Relaxed surfaces of NbTi4C3N2 (Immm)

Miller indices refer to the conventional cell with roughly a = 3.1 Å, b = 15.3 Å, c = 4.3 Å. A slab's termination, or an adsorbate's site, needn't be the most stable one. Unless it was free, the lattice is the bulk crystal's, which may come from another functional.

A (001) slab (15 C, 10 N, 5 Nb and 20 Ti atoms), relaxed in r2SCAN:
50
Lattice="3.0584 0 0 0 15.2952 0 0 0 23.4307" pbc="T T F"
C 1.529 7.648 7.324
C 1.529 1.602 7.356
N 1.529 4.595 7.444
N 1.529 10.7 7.444
C 1.529 13.693 7.356
Nb 0 0 7.471
Ti 0 6.108 7.489
Ti 0 9.187 7.489
Ti 0 3.077 7.555
Ti 0 12.218 7.555
C 0 0 9.511
N 0 3.066 9.549
C 0 6.059 9.537
C 0 9.237 9.537
N 0 12.229 9.549
Ti 1.529 1.531 9.582
Ti 1.529 4.617 9.595
Nb 1.529 7.648 9.581
Ti 1.529 10.679 9.595
Ti 1.529 13.764 9.582
Nb 0 0 11.715
C 1.529 1.61 11.715
Ti 0 3.043 11.715
N 1.529 4.583 11.715
Ti 0 6.113 11.715
C 1.529 7.648 11.715
Ti 0 9.182 11.715
N 1.529 10.712 11.715
Ti 0 12.252 11.715
C 1.529 13.686 11.715
Ti 1.529 1.531 13.849
Ti 1.529 4.617 13.836
Nb 1.529 7.648 13.849
Ti 1.529 10.679 13.836
Ti 1.529 13.764 13.849
C 0 0 13.919
N 0 3.066 13.882
C 0 6.059 13.894
C 0 9.237 13.894
N 0 12.229 13.882
Ti 0 3.077 15.876
Ti 0 6.108 15.942
Ti 0 9.187 15.942
Ti 0 12.218 15.876
Nb 0 0 15.96
N 1.529 4.595 15.986
N 1.529 10.7 15.986
C 1.529 1.602 16.075
C 1.529 7.648 16.107
C 1.529 13.693 16.075

A (150) slab (15 C, 10 N, 5 Nb and 20 Ti atoms), relaxed in r2SCAN:
50
Lattice="4.3254 0 0 -2.1627 10.8142 0 0 0 23.5377" pbc="T T F"
C 0 4.256 7.323
C 2.163 6.505 7.375
C 0 8.718 7.433
N 2.163 2.105 7.475
Ti 2.163 4.293 7.501
Nb 0 6.504 7.518
N 2.163 10.806 7.514
Ti 0 2.139 7.554
Ti 2.163 8.675 7.581
Ti 0 10.785 7.627
C 0 2.11 9.551
Ti 2.163 2.175 9.638
Nb 0 4.337 9.611
C 2.163 4.327 9.567
C 0 6.535 9.602
Ti 2.163 6.479 9.627
Ti 0 8.623 9.632
N 2.163 8.655 9.597
N 0 10.785 9.603
Ti 2.163 10.81 9.67
Ti 0 6.493 11.71
C 2.163 10.76 11.739
Nb 0 2.162 11.769
C 2.163 2.162 11.769
Ti 2.163 4.337 11.771
C 0 4.379 11.798
N 2.163 6.498 11.759
N 0 8.641 11.779
Ti 2.163 8.646 11.827
Ti 0 10.802 11.766
Ti 2.163 2.15 13.9
Ti 0 4.329 13.867
N 2.163 4.354 13.934
N 0 6.484 13.941
Ti 2.163 6.516 13.906
C 2.163 8.604 13.935
Ti 0 8.66 13.91
Nb 2.163 10.802 13.927
C 0 2.215 13.986
C 0 10.812 13.97
Ti 2.163 4.354 15.91
Ti 2.163 0.032 16.037
Ti 0 2.185 15.984
N 0 4.333 16.024
Ti 0 6.464 15.957
Nb 2.163 8.635 16.02
N 2.163 2.219 16.062
C 2.163 6.421 16.105
C 0 0.069 16.215
C 0 8.634 16.163
